Relaxed structures: Sc2BiO2

Films of Sc2BiO2 with (101) faces were cut to different thicknesses. Each has the bulk's composition, and bare surfaces. Indices refer to the conventional cell of the ordered crystal (I4/mmm). The in-plane lattice was held at the bulk's, and all atoms relaxed.

Sc2BiO2 (I4/mmm), relaxed in r2SCAN+D3(BJ)-ATM (our DFT code):
{"group": "I4/mmm", "cell": {"a": 3.646, "c": 12.714}, "sites": [["Bi", "2a", 0, 0, 0], ["O", "4d", 0, 0.5, 0.25], ["Sc", "4e", 0, 0, 0.3274]]}

Sc2BiO2 (I4/mmm), relaxed in WC (SIESTA):
{"group": "I4/mmm", "cell": {"a": 3.645, "c": 12.688}, "sites": [["Bi", "2a", 0, 0, 0], ["O", "4d", 0, 0.5, 0.25], ["Sc", "4e", 0, 0, 0.3274]]}

The (101) surface of Sc2BiO2 (I4/mmm), 3.5 Å film, relaxed in r2SCAN (our DFT code):
5
Lattice="3.6585 0 0 -1.8292 6.6534 0 0 0 15.2863" pbc="T T F"
O 0 2.204 6.656
Sc 1.829 1.341 6.985
Bi 1.829 5.642 7.643
Sc 0 3.289 8.301
O 1.829 2.425 8.631

The (101) surface of Sc2BiO2 (I4/mmm), 3.5 Å film, relaxed in PBEsol (our DFT code):
5
Lattice="3.6342 0 0 -1.8171 6.5899 0 0 0 15.2863" pbc="T T F"
O 0 2.188 6.654
Sc 1.817 1.331 6.98
Bi 1.817 5.588 7.643
Sc 0 3.255 8.306
O 1.817 2.397 8.632

The (101) surface of Sc2BiO2 (I4/mmm), 3.5 Å film, relaxed in r2SCAN+D3(BJ)-ATM (our DFT code):
5
Lattice="3.6462 0 0 -1.8231 6.6134 0 0 0 15.2863" pbc="T T F"
O 0 2.203 6.651
Sc 1.823 1.335 6.975
Bi 1.823 5.608 7.643
Sc 0 3.267 8.311
O 1.823 2.399 8.636

The (101) surface of Sc2BiO2 (I4/mmm), 3.5 Å film, relaxed in WC (SIESTA):
5
Lattice="3.6448 0 0 -1.8224 6.6008 0 0 0 15.2863" pbc="T T F"
O 0 2.197 6.65
Sc 1.822 1.337 6.973
Bi 1.822 5.597 7.643
Sc 0 3.256 8.313
O 1.822 2.397 8.637

The (101) surface of Sc2BiO2 (I4/mmm), 7.0 Å film, relaxed in r2SCAN (our DFT code):
10
Lattice="3.6585 0 0 -1.8292 6.6534 0 0 0 18.7796" pbc="T T F"
O 0 1.889 6.583
Sc 1.829 1.007 6.768
Bi 1.829 5.301 7.71
Sc 0 2.847 8.44
O 1.829 1.876 8.52
Sc 1.829 0.771 10.34
O 0 1.742 10.26
Bi 1.829 4.971 11.07
Sc 0 2.612 12.012
O 1.829 1.729 12.197

The (101) surface of Sc2BiO2 (I4/mmm), 7.0 Å film, relaxed in PBEsol (our DFT code):
10
Lattice="3.6342 0 0 -1.8171 6.5899 0 0 0 18.7796" pbc="T T F"
O 0 1.994 6.615
Sc 1.817 1.126 6.781
Bi 1.817 5.348 7.75
O 1.817 1.935 8.543
Sc 0 2.894 8.523
O 0 1.648 10.236
Sc 1.817 0.689 10.257
Bi 1.817 4.825 11.03
Sc 0 2.457 11.998
O 1.817 1.59 12.165

The (101) surface of Sc2BiO2 (I4/mmm), 7.0 Å film, relaxed in r2SCAN+D3(BJ)-ATM (our DFT code):
10
Lattice="3.6462 0 0 -1.8231 6.6134 0 0 0 18.7796" pbc="T T F"
O 0 1.954 6.592
Sc 1.823 1.073 6.764
Bi 1.823 5.318 7.707
O 1.823 1.903 8.529
Sc 0 2.876 8.483
Sc 1.823 0.721 10.297
O 0 1.693 10.251
Bi 1.823 4.891 11.072
Sc 0 2.524 12.015
O 1.823 1.642 12.188

The (101) surface of Sc2BiO2 (I4/mmm), 7.0 Å film, relaxed in WC (SIESTA):
10
Lattice="3.6448 0 0 -1.8224 6.6008 0 0 0 18.7796" pbc="T T F"
O 0 2.06 6.615
Sc 1.822 1.197 6.768
Bi 1.822 5.396 7.685
O 1.822 1.971 8.552
Sc 0 2.932 8.553
Sc 1.822 0.658 10.227
O 0 1.618 10.228
Bi 1.822 4.794 11.094
Sc 0 2.393 12.011
O 1.822 1.53 12.165

The (101) surface of Sc2BiO2 (I4/mmm), 10.5 Å film, relaxed in r2SCAN (our DFT code):
15
Lattice="3.6585 0 0 -1.8292 6.6534 0 0 0 22.273" pbc="T T F"
O 0 1.482 6.458
Sc 1.829 0.593 6.673
Bi 1.829 5.003 7.848
Sc 0 2.48 8.313
O 1.829 1.544 8.378
Sc 1.829 0.424 10.155
O 0 1.471 10.185
Bi 1.829 4.63 11.136
O 1.829 1.135 12.088
Sc 0 2.182 12.118
O 0 1.062 13.895
Sc 1.829 0.126 13.96
Bi 1.829 4.257 14.425
Sc 0 2.014 15.6
O 1.829 1.124 15.815

The (101) surface of Sc2BiO2 (I4/mmm), 10.5 Å film, relaxed in PBEsol (our DFT code):
15
Lattice="3.6342 0 0 -1.8171 6.5899 0 0 0 22.273" pbc="T T F"
O 0 1.744 6.532
Sc 1.817 0.874 6.703
Bi 1.817 5.174 7.864
O 1.817 1.732 8.444
Sc 0 2.652 8.456
Sc 1.817 0.465 10.114
O 0 1.497 10.209
Bi 1.817 4.586 11.136
O 1.817 1.085 12.064
Sc 0 2.116 12.159
O 0 0.849 13.829
Sc 0 6.519 13.817
Bi 1.817 3.997 14.409
Sc 0 1.708 15.57
O 1.817 0.837 15.741

The (101) surface of Sc2BiO2 (I4/mmm), 10.5 Å film, relaxed in r2SCAN+D3(BJ)-ATM (our DFT code):
15
Lattice="3.6462 0 0 -1.8231 6.6134 0 0 0 22.273" pbc="T T F"
O 0 1.553 6.471
Sc 1.823 0.664 6.68
Bi 1.823 5.034 7.863
O 1.823 1.59 8.394
Sc 0 2.527 8.351
Sc 1.823 0.429 10.144
O 0 1.476 10.191
Bi 1.823 4.602 11.136
O 1.823 1.114 12.082
Sc 0 2.162 12.129
Sc 1.823 0.064 13.922
O 0 1.001 13.879
Bi 1.823 4.17 14.41
Sc 0 1.927 15.593
O 1.823 1.038 15.802

The (101) surface of Sc2BiO2 (I4/mmm), 10.5 Å film, relaxed in WC (SIESTA):
15
Lattice="3.6448 0 0 -1.8224 6.6008 0 0 0 22.273" pbc="T T F"
O 0 1.843 6.54
Sc 1.822 0.979 6.703
Bi 1.822 5.251 7.816
O 1.822 1.806 8.463
Sc 0 2.728 8.497
Sc 1.822 0.483 10.097
O 0 1.511 10.213
Bi 1.822 4.593 11.136
O 1.822 1.075 12.059
Sc 0 2.102 12.176
O 0 0.78 13.81
Sc 0 6.459 13.776
Bi 1.822 3.936 14.457
Sc 0 1.607 15.57
O 1.822 0.742 15.733
